Relaxed structures: P63/mmc InGaO3(11-20) on F-43m CdS(110)

1 cell of InGaO3(11-20) on 3 of CdS(110), with [1-100] along [001]; the film is strained by +3.4% and +1.9% in the plane and −2.1% along its normal. The learned potential PET-MAD placed the film on the substrate, for up to three pairs of terminations. DFT then relaxed up to 6 Å on each side of the interface, with the rest of the substrate held and the rest of the film rigid, and the same atoms of each slab alone.

The strained slab of P63/mmc InGaO3(11-20) alone (22 Ga, 22 In and 66 O atoms), relaxed in r2SCAN+rVV10:
110
Lattice="0 5.862 0 -12.4352 0 0 0 0 30.24" pbc="T T F"
O -4.215 0.643 6.979
O -0.355 0.909 7.021
O -8.846 2.313 7.046
O -2.624 2.739 7.036
O -6.576 4.145 7.022
O -10.43 4.412 6.98
Ga -2.286 0.945 7.228
In -11.329 2.515 7.16
In -5.118 2.536 7.159
Ga -8.504 4.108 7.236
In -11.713 5.458 8.515
In -5.495 5.454 8.519
Ga -8.517 1.427 8.627
O -6.492 1.504 8.553
O -0.271 3.545 8.554
Ga -2.298 3.624 8.616
O -8.457 5.39 8.642
O -2.238 5.523 8.632
O -10.565 1.389 8.778
O -4.346 3.659 8.773
O -4.346 0.611 10.226
O -8.498 2.51 10.232
O -2.285 2.54 10.219
O -10.558 4.43 10.23
Ga -2.348 0.604 10.284
O -0.335 0.584 10.265
In -11.702 2.515 10.273
In -5.486 2.53 10.271
Ga -8.558 4.448 10.296
O -6.549 4.466 10.268
O -10.56 1.525 11.854
O -6.528 1.538 11.863
Ga -8.547 1.564 11.888
O -4.358 3.485 11.865
Ga -2.342 3.487 11.871
O -0.327 3.528 11.852
In -5.441 5.443 11.864
O -2.342 5.416 11.873
In -11.657 5.457 11.853
O -8.54 5.498 11.89
O -4.358 0.554 13.492
Ga -2.342 0.556 13.498
O -0.327 0.597 13.478
In -11.657 2.526 13.479
In -5.441 2.512 13.491
O -2.342 2.485 13.499
O -8.54 2.567 13.516
O -10.56 4.456 13.481
Ga -8.547 4.495 13.514
O -6.528 4.469 13.489
O -10.56 1.525 15.107
O -6.528 1.538 15.116
Ga -8.547 1.564 15.14
O -4.358 3.485 15.118
Ga -2.342 3.487 15.124
O -0.327 3.528 15.105
In -5.441 5.443 15.117
O -2.342 5.416 15.125
In -11.657 5.457 15.106
O -8.54 5.498 15.143
O -4.358 0.554 16.744
O -0.327 0.597 16.731
In -11.657 2.526 16.732
In -5.441 2.512 16.743
O -10.56 4.456 16.733
O -6.528 4.469 16.742
Ga -2.342 0.556 16.75
O -2.342 2.485 16.751
O -8.54 2.567 16.769
Ga -8.547 4.495 16.767
O -10.56 1.525 18.359
O -6.528 1.538 18.368
Ga -8.547 1.564 18.393
O -4.358 3.485 18.371
Ga -2.342 3.487 18.376
O -0.327 3.528 18.357
In -5.441 5.443 18.369
O -2.342 5.416 18.378
In -11.657 5.457 18.358
O -8.54 5.498 18.395
O -4.354 0.616 20.014
Ga -2.347 0.607 19.958
O -0.326 0.581 19.962
In -11.707 2.511 19.951
O -8.493 2.507 20.036
In -5.487 2.529 19.968
O -2.276 2.538 20.023
O -10.571 4.421 20.001
Ga -8.561 4.438 19.969
O -6.543 4.463 19.977
O -10.561 1.384 21.449
O -4.343 3.658 21.459
Ga -8.511 1.417 21.636
Ga -2.29 3.624 21.626
O -8.466 5.378 21.616
O -2.239 5.526 21.606
O -6.488 1.495 21.695
O -0.267 3.547 21.678
In -5.485 5.447 21.728
In -11.703 5.456 21.718
Ga -2.278 0.941 23.019
Ga -8.501 4.1 23.028
In -11.318 2.511 23.079
In -5.094 2.529 23.088
O -0.346 0.911 23.211
O -8.869 2.302 23.216
O -2.639 2.739 23.209
O -6.568 4.127 23.22
O -4.21 0.63 23.279
O -10.435 4.412 23.275
